Relaxed point defects in In2GeCdN4 (I-4)

Each is one defect in a periodic cell, named by the atoms that it adds and removes. Nearby atoms may have rearranged, and its site needn't be the most stable one. Unless it was free, the lattice is the bulk crystal's, which may come from another functional.

One interstitial N atom (Cd8Ge8In16N33, charge +2, atomic moments summing to 0.7 μB), loosely relaxed in r2SCAN+rVV10:
65
Lattice="-9.6413 0 0 0 -9.6413 0 -4.8206 -4.8206 9.7748" pbc="T T T"
Ge -2.429 -7.221 0.005
In -4.82 -4.835 0.007
In -0.01 -0.013 0.004
N -6.148 -8.362 1.044
N -8.256 -6.074 1.048
N -8.301 -1.348 1.043
N -1.393 -8.386 1.089
N -3.46 -6.109 1.106
N -6.184 -3.54 1.083
N -1.365 -3.543 1.086
N -3.453 -1.301 1.088
In -6.997 -9.866 2.212
Cd -9.832 -6.992 2.22
Cd -4.841 -7.236 2.448
In -7.235 -4.813 2.431
In -2.427 -4.802 2.439
Cd -4.798 -2.448 2.441
In -2.443 -9.658 2.452
Cd -9.65 -2.437 2.453
N -8.221 -7.942 3.603
N -8.604 -9.084 3.697
N -10.848 -10.764 3.816
N -5.975 -10.696 3.825
N -3.709 -8.603 3.8
N -10.785 -5.872 3.825
N -5.884 -5.779 3.774
N -8.516 -3.795 3.806
N -3.668 -3.76 3.798
Ge -4.839 -9.624 4.887
In -2.444 -7.236 4.884
Ge -9.655 -4.806 4.897
Ge -4.774 -4.774 4.89
In -7.241 -2.45 4.901
In -2.471 -2.447 4.943
Ge -9.863 -9.866 5.075
In -7.006 -6.895 5.141
N -8.613 -10.827 6.018
N -3.819 -10.755 5.985
N -10.695 -8.515 5.975
N -5.889 -8.49 5.976
N -8.617 -5.9 6.036
N -3.777 -5.942 5.975
N -10.702 -3.702 5.989
N -5.852 -3.691 5.983
Cd -7.24 -9.642 7.337
In -9.632 -7.25 7.345
In -9.666 -12.111 7.381
In -4.833 -12.047 7.355
Cd -12.08 -9.679 7.354
In -4.788 -7.219 7.353
Cd -12.059 -4.837 7.355
Cd -7.192 -4.774 7.397
N -13.194 -13.107 8.697
N -8.353 -13.097 8.703
N -10.925 -11.016 8.693
N -6.115 -11.008 8.698
N -13.173 -8.294 8.66
N -8.361 -8.291 8.692
N -10.919 -6.206 8.68
N -6.1 -6.204 8.691
In -4.835 -9.611 9.738
Ge -12.044 -7.272 9.737
In -9.597 -4.852 9.733
Ge -12.058 -12.064 9.759
Ge -7.233 -7.246 9.772

One interstitial N atom (Cd8Ge8In16N33, charge -2, atomic moments summing to 0.8 μB), loosely relaxed in r2SCAN+rVV10:
65
Lattice="-9.6413 0 0 0 -9.6413 0 -4.8206 -4.8206 9.7748" pbc="T T T"
In -4.818 -4.821 0.228
N -3.315 -6.231 1.019
N -6.322 -3.414 1.015
N -6.175 -8.359 1.059
N -1.299 -8.419 1.069
N -8.25 -6.093 1.057
N -1.384 -3.554 1.056
N -3.458 -1.285 1.059
N -8.336 -1.226 1.067
In -2.409 -9.651 2.417
In -7.224 -9.637 2.415
Cd -9.634 -7.2 2.415
Cd -9.639 -2.452 2.414
Cd -4.849 -7.189 2.474
In -7.129 -4.862 2.472
In -2.504 -4.787 2.469
Cd -4.783 -2.456 2.475
N -4.825 -4.81 2.637
N -10.722 -10.657 3.754
N -5.942 -10.677 3.781
N -8.549 -8.631 3.756
N -3.691 -8.612 3.781
N -10.768 -5.85 3.776
N -8.501 -3.796 3.779
N -6.183 -6.099 4.03
N -3.432 -3.565 4.031
Ge -4.816 -4.824 4.635
Ge -9.638 -9.643 4.869
Ge -4.818 -9.642 4.888
In -12.029 -7.243 4.851
Ge -9.638 -4.82 4.882
In -7.245 -2.401 4.855
In -11.892 -11.889 5.021
In -7.386 -7.393 5.023
N -3.789 -5.945 5.844
N -5.84 -3.704 5.843
N -8.592 -10.757 5.97
N -3.736 -10.673 6.025
N -5.902 -8.615 6.025
N -10.684 -8.529 5.97
N -8.694 -5.985 6.023
N -10.583 -3.656 6.022
In -4.787 -12.085 7.212
In -4.846 -7.203 7.21
Cd -12.076 -4.807 7.19
Cd -7.197 -4.841 7.192
In -9.573 -12.028 7.398
Cd -7.257 -9.691 7.429
Cd -12.022 -9.599 7.426
In -9.704 -7.257 7.397
N -8.281 -13.171 8.636
N -13.157 -13.097 8.619
N -6.02 -11.079 8.631
N -13.252 -8.206 8.63
N -6.115 -6.193 8.619
N -10.991 -6.115 8.639
N -10.875 -10.99 8.733
N -8.399 -8.297 8.733
Ge -12.051 -12.058 9.744
Ge -7.141 -12.129 9.723
In -4.815 -9.643 9.745
Ge -12.136 -7.153 9.722
Ge -7.226 -7.227 9.744
In -9.636 -4.821 9.737
In -4.818 -4.822 9.696

One interstitial Cd atom (Cd9Ge8In16N32, charge +2), relaxed in r2SCAN+rVV10:
65
Lattice="-9.6413 0 0 0 -9.6413 0 -4.8206 -4.8206 9.7748" pbc="T T T"
N -6.369 -3.734 0.92
N -3.268 -1.107 0.918
N -6.191 -8.342 1.047
N -1.325 -3.539 1.04
Cd -4.834 -2.402 1.044
N -8.313 -1.309 1.035
N -1.36 -8.361 1.079
N -8.267 -6.127 1.08
N -3.438 -6.145 1.054
In -7.265 -9.639 2.353
Cd -9.634 -7.247 2.418
Cd -4.816 -7.248 2.425
In -2.361 -4.853 2.363
Cd -9.637 -2.425 2.432
In -2.387 -9.61 2.476
In -7.243 -4.876 2.479
Cd -4.793 -2.433 3.615
N -10.744 -10.692 3.791
N -8.51 -8.613 3.75
N -3.698 -8.582 3.804
N -10.75 -5.882 3.758
N -5.925 -5.907 3.801
N -8.523 -3.796 3.793
N -6.107 -10.541 3.886
N -3.492 -3.967 3.924
In -7.376 -12.045 4.945
Ge -9.637 -9.61 4.859
Ge -4.846 -9.542 4.923
In -7.253 -7.266 4.856
In -12.018 -7.222 4.86
Ge -9.63 -4.872 4.865
Ge -4.784 -4.949 4.932
In -11.881 -12.077 4.96
N -3.799 -10.808 5.875
N -5.83 -3.676 5.873
N -8.635 -10.711 6.001
N -10.681 -8.506 5.954
N -5.919 -8.499 6.003
N -8.582 -5.982 5.956
N -3.723 -6.006 6.012
N -10.625 -3.775 6.014
Cd -12.058 -9.67 7.25
Cd -7.202 -4.824 7.25
In -9.627 -12.058 7.291
In -4.815 -12.062 7.292
In -4.823 -7.255 7.29
In -9.634 -7.243 7.313
Cd -7.249 -9.637 7.372
Cd -12.029 -4.858 7.364
N -8.276 -13.044 8.587
N -10.979 -11.081 8.592
N -13.223 -8.339 8.588
N -6.045 -6.159 8.595
N -13.194 -13.117 8.65
N -6.07 -11.01 8.655
N -8.391 -8.257 8.756
N -10.878 -6.234 8.758
In -4.841 -14.444 9.749
In -9.609 -14.271 9.662
Ge -12.092 -12.066 9.739
Ge -7.177 -12.056 9.742
In -9.658 -9.843 9.676
Ge -12.192 -7.274 9.679
Ge -7.091 -7.213 9.684
In -14.431 -9.682 9.756

One interstitial Ge atom (Cd8Ge9In16N32, charge +4), loosely relaxed in r2SCAN+rVV10:
65
Lattice="-9.6413 0 0 0 -9.6413 0 -4.8206 -4.8206 9.7748" pbc="T T T"
In -9.638 -9.642 0.012
Ge -2.326 -7.252 0.006
Ge -7.277 -7.247 0.005
In -9.605 -4.858 0.014
Ge -4.801 -2.43 0.187
N -6.089 -3.522 1.001
N -3.512 -1.335 0.998
N -1.378 -8.435 1.102
N -6.223 -8.308 1.142
N -3.381 -6.197 1.144
N -8.22 -6.064 1.103
N -1.304 -3.573 1.116
N -8.299 -1.288 1.112
Cd -9.617 -7.254 2.419
In -7.236 -9.65 2.455
In -2.42 -9.646 2.5
Cd -4.802 -7.256 2.529
In -7.18 -4.855 2.504
In -2.363 -4.859 2.458
Cd -9.62 -2.432 2.509
Cd -4.792 -2.432 2.915
N -10.775 -10.718 3.799
N -8.513 -8.604 3.784
N -3.701 -8.633 3.835
N -10.725 -5.905 3.785
N -5.896 -5.873 3.835
N -8.464 -3.787 3.802
N -6.006 -10.645 3.863
N -3.585 -3.863 3.87
Ge -9.639 -9.647 4.849
In -11.998 -12.069 4.95
In -7.244 -12.068 4.947
Ge -4.822 -9.647 4.944
In -7.201 -7.267 4.854
In -2.403 -7.234 4.856
Ge -9.607 -4.852 4.851
Ge -4.781 -4.853 4.945
N -10.715 -8.553 5.939
N -8.529 -5.947 5.94
N -3.772 -10.797 5.983
N -8.601 -10.735 5.976
N -5.892 -8.532 6.011
N -3.713 -5.97 6.014
N -10.642 -3.763 5.977
N -5.832 -3.702 5.981
In -9.622 -7.251 7.12
In -9.618 -12.072 7.245
In -4.804 -12.069 7.336
Cd -12.038 -9.672 7.311
Cd -7.215 -9.704 7.332
In -4.799 -7.254 7.28
Cd -12.031 -4.798 7.334
Cd -7.198 -4.839 7.31
N -8.272 -13.027 8.617
N -10.964 -11.12 8.62
N -13.179 -13.141 8.702
N -6.067 -10.997 8.705
N -13.194 -8.316 8.65
N -6.042 -6.194 8.653
N -8.468 -8.224 8.846
N -10.775 -6.279 8.846
In -9.615 -14.105 9.767
In -9.624 -10.035 9.765
Ge -6.998 -7.254 9.771
Ge -12.247 -7.247 9.768

One interstitial Ge atom (Cd8Ge9In16N32, charge +2), loosely relaxed in r2SCAN+rVV10:
65
Lattice="-9.6413 0 0 0 -9.6413 0 -4.8206 -4.8206 9.7748" pbc="T T T"
N -6.169 -3.518 0.921
N -3.46 -1.269 0.93
N -6.193 -8.338 1.049
N -1.29 -3.504 1.022
Ge -4.338 -2.998 1.049
N -8.274 -1.289 1.048
N -1.363 -8.442 1.091
N -3.408 -6.218 1.087
N -8.217 -6.084 1.082
In -7.265 -9.614 2.379
Cd -9.647 -7.223 2.394
In -7.165 -4.793 2.427
In -2.46 -4.759 2.363
Cd -9.616 -2.401 2.439
In -2.457 -9.674 2.452
Cd -4.835 -7.261 2.457
Cd -4.852 -2.418 3.453
N -10.781 -5.836 3.692
N -10.763 -10.683 3.784
N -8.524 -8.583 3.754
N -3.714 -8.606 3.81
N -5.922 -5.862 3.796
N -8.489 -3.782 3.765
N -6.118 -10.531 3.907
N -3.517 -3.895 4.023
In -7.246 -7.236 4.848
In -2.385 -7.198 4.813
Ge -9.637 -4.858 4.813
Ge -9.653 -9.594 4.853
Ge -4.86 -9.552 4.949
In -11.925 -12.031 4.987
In -7.376 -12.03 4.957
Ge -4.798 -4.906 4.961
N -3.809 -10.769 5.931
N -10.696 -8.48 5.933
N -8.605 -5.972 5.925
N -5.864 -3.663 5.914
N -8.654 -10.693 6.021
N -5.94 -8.49 6.034
N -3.743 -6.018 5.994
N -10.618 -3.753 5.963
Cd -7.249 -4.815 7.241
In -9.609 -12.12 7.28
In -4.843 -12.039 7.305
Cd -12.053 -9.618 7.259
In -4.773 -7.273 7.302
In -9.667 -7.212 7.299
Cd -12.067 -4.802 7.289
Cd -7.274 -9.633 7.402
N -11.016 -11.119 8.539
N -13.216 -13.099 8.65
N -8.321 -13.098 8.647
N -10.929 -6.157 8.647
N -6.026 -6.115 8.559
N -6.098 -11.009 8.696
N -13.175 -8.311 8.652
N -8.469 -8.194 8.863
In -9.677 -14.389 9.691
Ge -12.1 -12.08 9.738
In -9.651 -10.049 9.652
Ge -12.099 -7.19 9.674
Ge -7.01 -7.166 9.655
Ge -7.176 -12.122 9.766
In -14.415 -9.669 9.767
In -14.436 -4.811 9.755

One interstitial In atom (Cd8Ge8In17N32, charge +3), loosely relaxed in r2SCAN+rVV10:
65
Lattice="-9.6413 0 0 0 -9.6413 0 -4.8206 -4.8206 9.7748" pbc="T T T"
In -4.814 -2.396 0.741
N -6.337 -3.697 0.934
N -3.29 -1.099 0.906
N -1.31 -3.528 1.049
N -8.34 -1.293 1.046
N -1.377 -8.365 1.078
N -6.212 -8.306 1.063
N -3.432 -6.16 1.067
N -8.259 -6.094 1.08
In -7.284 -9.618 2.355
Cd -9.638 -7.234 2.405
In -2.355 -4.852 2.357
In -2.398 -9.603 2.492
Cd -4.823 -7.236 2.459
In -7.244 -4.864 2.498
Cd -9.641 -2.414 2.463
Cd -4.845 -2.446 3.42
N -8.526 -8.598 3.747
N -10.751 -5.872 3.75
N -10.762 -10.687 3.802
N -6.097 -10.547 3.846
N -3.706 -8.576 3.814
N -5.933 -5.896 3.818
N -8.518 -3.779 3.804
N -3.534 -3.934 3.863
In -11.937 -12.076 4.94
In -7.358 -12.024 4.945
Ge -9.647 -9.601 4.856
Ge -4.851 -9.562 4.915
In -7.26 -7.263 4.858
In -12.024 -7.204 4.852
Ge -9.639 -4.858 4.859
Ge -4.79 -4.916 4.926
N -3.807 -10.801 5.879
N -5.831 -3.656 5.872
N -8.625 -10.684 5.998
N -10.694 -8.494 5.95
N -5.932 -8.513 5.999
N -8.589 -5.966 5.953
N -3.709 -5.966 6.005
N -10.658 -3.77 5.995
In -9.643 -12.047 7.24
Cd -12.067 -9.664 7.234
In -4.814 -7.246 7.245
Cd -7.204 -4.81 7.236
In -4.821 -12.049 7.289
In -9.643 -7.229 7.281
Cd -7.264 -9.623 7.391
Cd -12.022 -4.839 7.384
N -8.266 -12.999 8.552
N -11.005 -11.1 8.566
N -13.228 -8.323 8.575
N -6.034 -6.153 8.566
N -13.211 -13.116 8.655
N -6.068 -10.983 8.659
N -8.444 -8.218 8.834
N -10.84 -6.242 8.835
In -4.858 -14.432 9.745
In -9.602 -14.141 9.67
Ge -12.119 -12.056 9.736
Ge -7.165 -12.043 9.736
In -9.681 -9.948 9.685
Ge -12.253 -7.259 9.691
Ge -7.026 -7.197 9.684
In -14.425 -9.669 9.753

One interstitial In atom (Cd8Ge8In17N32, charge +1), loosely relaxed in r2SCAN+rVV10:
65
Lattice="-9.6413 0 0 0 -9.6413 0 -4.8206 -4.8206 9.7748" pbc="T T T"
In -0.056 -9.659 0.045
In -4.738 -9.624 0.027
In -0.063 -4.802 0.023
Ge -2.265 -7.301 0.054
Ge -7.293 -2.172 0.134
N -8.124 -6.049 0.975
N -6.159 -8.366 1.061
N -1.326 -3.494 1.127
N -3.361 -1.259 1.09
N -1.264 -8.373 1.181
N -8.364 -1.149 1.2
N -3.159 -6.191 1.258
N -6.414 -3.331 1.338
Cd -4.808 -7.173 2.395
Cd -4.727 -2.432 2.431
In -7.194 -9.587 2.487
In -2.358 -9.639 2.502
Cd -9.534 -7.196 2.453
Cd -9.605 -2.399 2.541
In -2.26 -4.777 2.573
In -7.252 -4.821 2.651
N -5.91 -10.681 3.743
N -3.671 -8.562 3.766
N -8.447 -8.548 3.844
N -10.637 -5.875 3.838
N -5.903 -5.899 3.843
N -3.643 -3.784 3.823
N -10.741 -10.667 3.877
N -8.518 -3.75 3.909
Ge -4.808 -9.626 4.81
In -12.003 -7.203 4.829
In -7.162 -12.023 4.884
Ge -9.576 -9.612 4.9
Ge -4.774 -4.828 4.905
In -11.994 -2.447 4.939
In -7.19 -7.219 4.99
Ge -9.587 -4.835 4.985
N -3.851 -10.831 5.868
N -8.544 -10.754 5.983
N -5.768 -8.507 5.966
N -10.61 -8.443 5.959
N -3.706 -5.958 5.962
N -10.635 -3.714 6.025
N -5.836 -3.701 5.958
N -8.558 -5.952 6.07
Cd -12.115 -9.621 6.926
Cd -7.099 -9.676 7.247
In -4.781 -12.08 7.313
In -9.577 -12.041 7.341
In -4.722 -7.24 7.322
Cd -12 -4.845 7.332
In -9.617 -7.24 7.413
Cd -7.173 -4.798 7.351
N -11.315 -11.329 8.302
N -8.058 -8.131 8.561
N -5.976 -6.168 8.646
N -13.302 -13.268 8.657
N -8.293 -13.059 8.738
N -6.047 -11.03 8.698
N -13.072 -8.278 8.779
N -10.886 -6.162 8.774
In -11.441 -9.621 9.552
Ge -12.131 -12.3 9.678
In -8.844 -9.647 9.737
Ge -7.08 -7.128 9.772

One interstitial In atom (Cd8Ge8In17N32, charge +2, atomic moments summing to 0.7 μB), loosely relaxed in r2SCAN+rVV10:
65
Lattice="-9.6413 0 0 0 -9.6413 0 -4.8206 -4.8206 9.7748" pbc="T T T"
In -0.043 -9.657 0.04
In -4.74 -9.623 0.028
Ge -2.278 -7.305 0.045
In -4.002 -4.779 0.032
In -0.068 -4.804 0.023
Ge -7.281 -2.171 0.105
N -8.12 -6.04 0.978
N -6.16 -8.381 1.075
N -1.361 -3.514 1.114
N -3.362 -1.249 1.091
N -1.26 -8.364 1.171
N -8.353 -1.174 1.191
N -3.201 -6.213 1.262
N -6.358 -3.345 1.295
Cd -9.523 -7.199 2.45
Cd -4.824 -7.205 2.427
Cd -4.707 -2.412 2.449
In -7.2 -9.602 2.494
In -2.352 -9.629 2.499
Cd -9.627 -2.406 2.52
In -2.266 -4.795 2.586
In -7.239 -4.813 2.654
N -5.909 -10.69 3.75
N -8.448 -8.552 3.841
N -3.666 -8.575 3.78
N -10.636 -5.887 3.836
N -5.901 -5.894 3.846
N -3.643 -3.787 3.824
N -10.74 -10.669 3.867
N -8.521 -3.742 3.889
Ge -4.809 -9.634 4.821
In -12.006 -7.209 4.836
In -7.168 -12.024 4.888
Ge -9.577 -9.615 4.894
Ge -4.776 -4.825 4.91
In -11.994 -2.442 4.931
In -7.189 -7.222 4.98
Ge -9.587 -4.829 4.971
N -3.848 -10.84 5.883
N -8.541 -10.748 5.98
N -5.772 -8.51 5.968
N -10.611 -8.45 5.959
N -3.706 -5.956 5.962
N -10.635 -3.708 6.018
N -5.842 -3.703 5.962
N -8.551 -5.943 6.054
Cd -12.11 -9.626 6.922
In -9.547 -12.056 7.322
In -4.805 -12.074 7.319
Cd -7.116 -9.66 7.25
In -4.718 -7.244 7.314
Cd -12.008 -4.831 7.32
In -9.633 -7.209 7.381
Cd -7.168 -4.81 7.352
N -11.236 -11.303 8.356
N -8.117 -8.124 8.571
N -13.287 -13.24 8.659
N -8.292 -13.072 8.732
N -6.069 -11.017 8.701
N -5.972 -6.182 8.65
N -13.068 -8.285 8.773
N -10.887 -6.146 8.756
In -11.46 -9.626 9.562
Ge -12.117 -12.299 9.702
Ge -7.095 -7.12 9.772

N in place of one Cd atom (Cd7Ge8In16N33, charge +1), loosely relaxed in r2SCAN+rVV10:
64
Lattice="-9.6413 0 0 0 -9.6413 0 -4.8206 -4.8206 9.7748" pbc="T T T"
In -9.645 -9.572 0.018
In -4.804 -9.64 0.01
In -9.639 -4.885 0.012
In -4.841 -4.823 0.011
Ge -7.245 -2.39 0.025
Ge -2.4 -2.425 0.03
N -1.402 -8.357 1.015
N -8.231 -6.095 1.003
N -6.191 -8.335 1.052
N -3.454 -6.128 1.052
N -1.34 -3.575 1.11
N -6.196 -3.521 1.107
N -3.446 -1.294 1.111
N -8.302 -1.245 1.109
In -2.382 -9.57 2.391
In -7.346 -9.483 2.394
Cd -4.821 -7.235 2.409
In -2.293 -4.982 2.397
In -7.259 -4.886 2.386
Cd -9.642 -2.41 2.444
Cd -4.82 -2.411 2.452
N -9.636 -7.218 3.08
N -6.053 -10.589 3.729
N -8.878 -8.149 3.739
N -3.584 -3.875 3.733
N -10.768 -10.63 3.779
N -3.707 -8.602 3.772
N -10.427 -6.317 3.755
N -5.932 -5.856 3.764
N -8.512 -3.83 3.78
Ge -4.854 -9.638 4.837
Ge -4.791 -4.819 4.836
In -7.237 -2.395 4.818
In -2.404 -2.422 4.818
Ge -9.782 -9.597 4.958
In -2.492 -7.328 4.971
In -7.147 -7.127 4.963
Ge -9.503 -4.858 4.958
N -3.791 -10.782 5.895
N -8.602 -10.7 5.878
N -10.68 -3.757 5.883
N -5.854 -3.68 5.895
N -5.872 -8.512 5.953
N -3.776 -5.948 5.957
N -10.751 -8.503 6.082
N -8.532 -5.962 6.074
In -4.822 -12.05 7.289
In -9.637 -12.05 7.258
Cd -7.248 -9.633 7.332
Cd -12.039 -4.827 7.33
Cd -12.138 -9.688 7.387
In -9.642 -7.231 7.406
In -4.823 -7.23 7.363
Cd -7.143 -4.78 7.391
N -13.17 -13.092 8.629
N -8.395 -13.089 8.625
N -10.892 -11.021 8.626
N -6.115 -11.014 8.63
N -13.193 -8.259 8.711
N -8.35 -8.29 8.716
N -10.933 -6.17 8.712
N -6.085 -6.201 8.72
Ge -7.233 -12.069 9.726
Ge -12.055 -12.037 9.723

N in place of one Cd atom (Cd7Ge8In16N33, charge +3), loosely relaxed in r2SCAN+rVV10:
64
Lattice="-9.6413 0 0 0 -9.6413 0 -4.8206 -4.8206 9.7748" pbc="T T T"
In -0.043 -9.62 0.031
In -4.81 -4.845 0.012
Ge -7.272 -2.428 0.036
Ge -2.415 -2.426 0.011
In -0.108 -4.861 0.087
N -6.13 -8.372 1.036
N -1.359 -8.334 1.045
N -3.44 -6.135 1.045
N -6.247 -3.626 1.091
N -1.385 -3.53 1.142
N -8.295 -1.254 1.102
N -3.462 -1.314 1.101
N -8.799 -6.357 1.913
In -2.394 -9.575 2.367
In -7.333 -9.489 2.375
Cd -4.807 -7.216 2.411
In -2.342 -4.94 2.4
Cd -4.836 -2.428 2.439
In -7.219 -4.787 2.534
Cd -9.648 -2.39 2.451
N -9.348 -6.874 2.962
N -8.797 -8.034 3.548
N -10.409 -6.194 3.634
N -6.038 -10.579 3.701
N -3.703 -8.598 3.743
N -3.61 -3.866 3.746
N -10.78 -10.62 3.756
N -5.923 -5.873 3.785
N -8.503 -3.732 3.828
Ge -4.841 -9.623 4.815
In -2.411 -2.409 4.805
In -7.204 -11.974 4.854
Ge -9.803 -9.563 4.898
In -2.432 -7.303 4.856
Ge -9.513 -4.811 4.936
Ge -4.783 -4.829 4.865
In -7.153 -7.15 4.966
N -3.789 -10.773 5.879
N -8.603 -10.629 5.863
N -5.871 -8.529 5.949
N -3.756 -5.996 5.94
N -10.698 -3.739 5.894
N -5.845 -3.679 5.911
N -10.747 -8.478 6.036
N -8.562 -5.954 6.036
In -9.596 -12.027 7.207
In -4.815 -12.028 7.27
Cd -12.147 -9.656 7.331
Cd -7.223 -9.634 7.348
Cd -12.027 -4.9 7.285
In -4.81 -7.276 7.36
In -9.638 -7.242 7.375
Cd -7.147 -4.797 7.357
N -13.195 -13.115 8.631
N -8.386 -13.073 8.606
N -10.928 -11.007 8.626
N -6.068 -11.028 8.671
N -8.364 -8.301 8.706
N -10.953 -6.224 8.718
N -6.089 -6.223 8.692
N -13.226 -8.366 8.786
Ge -11.85 -12.304 9.516
Ge -7.216 -12.092 9.744
In -9.571 -4.877 9.728

N in place of one Cd atom (Cd7Ge8In16N33, charge -1), loosely relaxed in r2SCAN+rVV10:
64
Lattice="-9.6413 0 0 0 -9.6413 0 -4.8206 -4.8206 9.7748" pbc="T T T"
In -9.646 -4.843 0.022
Ge -7.219 -2.44 0.008
In -4.843 -0.01 0.02
In -9.624 -0.098 0.096
N -8.254 -6.089 1.011
N -6.198 -8.368 1.086
N -3.505 -6.055 1.064
N -6.203 -3.556 1.12
N -1.369 -3.542 1.087
N -8.222 -1.335 1.134
N -3.424 -1.253 1.078
N -1.245 -7.893 1.166
N -10.251 -7.118 1.832
Cd -4.812 -7.255 2.444
In -7.295 -4.889 2.445
Cd -4.814 -2.419 2.436
In -2.285 -9.737 2.461
In -7.286 -9.593 2.471
In -2.338 -4.883 2.452
Cd -9.626 -2.446 2.467
N -3.616 -8.637 3.741
N -5.937 -10.678 3.768
N -8.548 -8.626 3.824
N -5.955 -5.889 3.782
N -8.505 -3.8 3.831
N -3.693 -3.804 3.766
N -10.747 -10.763 3.873
N -10.839 -5.812 3.928
Ge -4.799 -9.648 4.847
In -7.3 -7.239 4.823
Ge -9.617 -9.653 4.902
In -12.004 -7.265 4.88
Ge -9.657 -4.835 4.915
Ge -4.817 -4.846 4.859
In -2.423 -2.48 4.916
In -7.213 -2.407 4.868
N -5.832 -8.484 5.905
N -8.567 -10.793 5.996
N -3.785 -10.785 5.964
N -10.682 -8.56 6.011
N -3.783 -5.971 5.96
N -8.589 -5.949 5.998
N -10.682 -3.705 6.038
N -5.853 -3.706 5.951
In -9.637 -12.054 7.323
In -4.826 -12.075 7.321
Cd -12.075 -9.666 7.345
Cd -7.227 -9.559 7.255
In -9.65 -7.233 7.325
In -4.821 -7.24 7.312
Cd -12.088 -4.845 7.34
Cd -7.203 -4.835 7.313
N -6.121 -10.953 8.607
N -13.25 -13.139 8.735
N -8.344 -13.123 8.698
N -10.922 -11.047 8.674
N -13.19 -8.272 8.688
N -8.368 -8.278 8.692
N -10.924 -6.198 8.695
N -6.096 -6.193 8.695
Ge -7.359 -11.875 9.627
Ge -12.07 -12.068 9.772
In -9.701 -9.618 9.766
Ge -7.229 -7.243 9.772

N in place of one Cd atom (Cd7Ge8In16N33, charge -3), loosely relaxed in r2SCAN+rVV10:
64
Lattice="-9.6413 0 0 0 -9.6413 0 -4.8206 -4.8206 9.7748" pbc="T T T"
In -4.839 -9.642 0.007
In -9.651 -9.549 0.037
In -4.874 -4.817 0.027
Ge -2.407 -2.44 0.026
Ge -7.261 -2.411 0.055
N -8.29 -6.102 0.883
N -6.226 -8.333 1.042
N -3.475 -6.116 1.026
N -1.372 -8.284 1.075
N -1.364 -3.598 1.102
N -3.464 -1.299 1.092
N -8.305 -1.237 1.117
N -6.267 -3.574 1.157
In -2.387 -9.584 2.376
In -7.397 -9.441 2.446
Cd -4.833 -7.231 2.399
In -2.244 -5.071 2.433
In -7.404 -5.027 2.425
Cd -9.654 -2.428 2.439
Cd -4.846 -2.437 2.451
N -9.164 -6.906 3.362
N -6.041 -10.581 3.72
N -3.595 -3.878 3.709
N -10.787 -10.65 3.766
N -3.714 -8.615 3.751
N -5.955 -5.88 3.775
N -8.528 -3.816 3.797
N -8.736 -8.267 3.873
N -10.344 -6.26 3.858
Ge -4.846 -9.634 4.841
In -2.419 -7.283 4.838
Ge -4.793 -4.834 4.81
In -7.235 -2.402 4.792
In -2.413 -2.429 4.81
Ge -9.744 -9.576 4.892
In -7.2 -7.143 4.988
Ge -9.549 -4.866 4.961
N -3.8 -10.793 5.896
N -8.605 -10.715 5.863
N -3.754 -5.959 5.916
N -10.696 -3.723 5.913
N -5.85 -3.691 5.879
N -10.76 -8.517 6.043
N -5.836 -8.511 5.981
N -8.545 -5.919 6.135
In -4.835 -12.062 7.276
In -9.625 -12.039 7.25
Cd -12.138 -9.668 7.348
Cd -7.272 -9.62 7.295
In -4.804 -7.199 7.34
Cd -12.032 -4.854 7.31
In -9.664 -7.244 7.376
Cd -7.139 -4.773 7.39
N -13.174 -13.117 8.594
N -8.4 -13.1 8.644
N -10.891 -11.011 8.6
N -6.156 -11.026 8.593
N -8.371 -8.291 8.71
N -13.198 -8.244 8.697
N -10.946 -6.204 8.725
N -6.08 -6.197 8.735
Ge -7.242 -12.072 9.734
Ge -12.065 -12.033 9.677
In -4.855 -9.688 9.714

N in place of one Cd atom (Cd7Ge8In16N33, charge +2, atomic moments summing to 0.8 μB), loosely relaxed in r2SCAN+rVV10:
64
Lattice="-9.6413 0 0 0 -9.6413 0 -4.8206 -4.8206 9.7748" pbc="T T T"
In -9.645 -9.56 0.032
In -9.637 -4.896 0.025
Ge -7.24 -2.402 0.015
Ge -2.403 -2.414 0.017
N -6.186 -8.327 1.04
N -3.463 -6.13 1.036
N -1.361 -8.311 1.072
N -8.286 -6.15 1.068
N -1.341 -3.563 1.095
N -6.197 -3.529 1.103
N -8.302 -1.258 1.096
N -3.45 -1.292 1.103
In -7.281 -9.541 2.35
In -2.388 -9.577 2.377
Cd -4.821 -7.231 2.398
In -7.258 -4.89 2.377
In -2.364 -4.922 2.351
Cd -9.641 -2.413 2.431
Cd -4.824 -2.411 2.444
N -9.683 -7.256 3.194
N -6.051 -10.599 3.74
N -8.865 -8.118 3.672
N -10.408 -6.318 3.676
N -3.59 -3.859 3.739
N -10.777 -10.647 3.765
N -3.719 -8.616 3.756
N -5.922 -5.846 3.755
N -8.505 -3.816 3.769
Ge -4.852 -9.644 4.842
Ge -4.793 -4.811 4.839
In -7.233 -2.394 4.827
In -2.405 -2.427 4.831
Ge -9.812 -9.672 4.981
In -2.546 -7.344 4.97
In -7.108 -7.116 4.966
Ge -9.47 -4.796 4.984
N -3.784 -10.781 5.898
N -8.605 -10.717 5.902
N -10.676 -3.746 5.905
N -5.855 -3.677 5.899
N -10.732 -8.475 6.028
N -5.865 -8.515 5.96
N -8.537 -5.971 6.049
N -3.776 -5.94 5.96
In -9.639 -12.055 7.303
In -4.819 -12.049 7.295
Cd -7.24 -9.634 7.34
Cd -12.042 -4.825 7.341
Cd -12.135 -9.68 7.374
In -9.64 -7.226 7.4
In -4.821 -7.231 7.378
Cd -7.134 -4.781 7.385
N -13.174 -13.092 8.634
N -8.369 -13.097 8.641
N -10.912 -11.011 8.635
N -6.109 -11.013 8.635
N -13.19 -8.277 8.711
N -8.349 -8.284 8.705
N -10.931 -6.176 8.706
N -6.079 -6.186 8.721
Ge -7.21 -12.067 9.74
Ge -12.08 -12.027 9.738
In -9.666 -9.638 9.768
In -9.62 -4.819 9.772
